Relaxed surfaces of SnTeO4F2 (Pbcn)

Miller indices refer to the conventional cell with roughly a = 4.7 Å, b = 18.4 Å, c = 4.7 Å. A slab's termination, or an adsorbate's site, needn't be the most stable one. Unless it was free, the lattice is the bulk crystal's, which may come from another functional.

A (010) slab (8 F, 16 O, 4 Sn and 4 Te atoms), relaxed in r2SCAN+rVV10:
32
Lattice="4.7612 0 0 0 4.6942 0 0 0 30.1849" pbc="T T F"
F 2.671 1.382 7.104
F 4.471 3.312 7.104
O 0.179 1.079 8.375
Te 3.571 2.347 8.389
O 2.202 3.615 8.375
Sn 1.19 0 9.69
O 2.705 1.415 9.897
O 4.437 3.28 9.897
O 0.332 0.941 11.409
O 2.048 3.753 11.409
Sn 3.571 2.347 11.617
Te 1.19 0 12.916
O 2.578 1.247 12.931
O 4.564 3.447 12.931
F 0.308 0.998 14.189
F 2.073 3.696 14.189
F 2.688 0.998 15.996
F 4.454 3.696 15.996
Te 3.571 0 17.269
O 0.197 1.247 17.254
O 2.183 3.447 17.254
Sn 1.19 2.347 18.568
O 2.713 0.941 18.776
O 4.429 3.753 18.776
O 0.324 1.415 20.288
O 2.056 3.28 20.288
Sn 3.571 0 20.495
O 2.559 1.079 21.81
Te 1.19 2.347 21.796
O 4.583 3.615 21.81
F 0.291 1.382 23.081
F 2.09 3.312 23.081

A (010) slab (16 F, 32 O, 8 Sn and 8 Te atoms), relaxed in r2SCAN+rVV10 with the first 36 atoms held:
64
Lattice="4.7612 0 0 0 4.6942 0 0 0 47.8902" pbc="T T F"
F 0.313 1 14.192
F 2.068 3.695 14.192
F 2.693 1 15.993
F 4.448 3.695 15.993
O 0.201 1.24 17.241
O 2.179 3.455 17.241
Te 3.571 0 17.262
Sn 1.19 2.347 18.551
O 2.721 0.946 18.763
O 4.421 3.748 18.763
O 0.34 1.401 20.274
O 2.041 3.293 20.274
Sn 3.571 0 20.487
O 2.582 1.108 21.797
Te 1.19 2.347 21.776
O 4.56 3.587 21.797
F 0.313 1.347 23.045
F 2.068 3.347 23.045
F 2.693 1.347 24.845
F 4.448 3.347 24.845
O 0.201 1.108 26.093
Te 3.571 2.347 26.114
O 2.179 3.587 26.093
Sn 1.19 0 27.403
O 2.721 1.401 27.616
O 4.421 3.293 27.616
O 0.34 0.946 29.127
O 2.041 3.748 29.127
Sn 3.571 2.347 29.34
Te 1.19 0 30.628
O 2.582 1.24 30.65
O 4.56 3.455 30.65
F 0.313 1 31.898
F 2.068 3.695 31.898
F 2.693 1 33.698
F 4.448 3.695 33.698
F 2.671 1.383 7.107
F 4.47 3.311 7.107
O 0.178 1.079 8.378
Te 3.571 2.347 8.393
O 2.203 3.615 8.378
Sn 1.19 0 9.693
O 2.704 1.414 9.9
O 4.437 3.28 9.9
O 0.332 0.942 11.411
O 2.048 3.752 11.411
Sn 3.571 2.347 11.62
Te 1.19 0 12.918
O 2.579 1.245 12.933
O 4.562 3.449 12.933
Te 3.571 0 34.973
O 0.199 1.245 34.957
O 2.182 3.449 34.957
Sn 1.19 2.347 36.27
O 2.713 0.942 36.479
O 4.429 3.752 36.479
O 0.324 1.414 37.99
O 2.057 3.28 37.99
Sn 3.571 0 38.197
O 2.559 1.079 39.512
Te 1.19 2.347 39.497
O 4.583 3.615 39.512
F 0.291 1.383 40.783
F 2.09 3.311 40.783
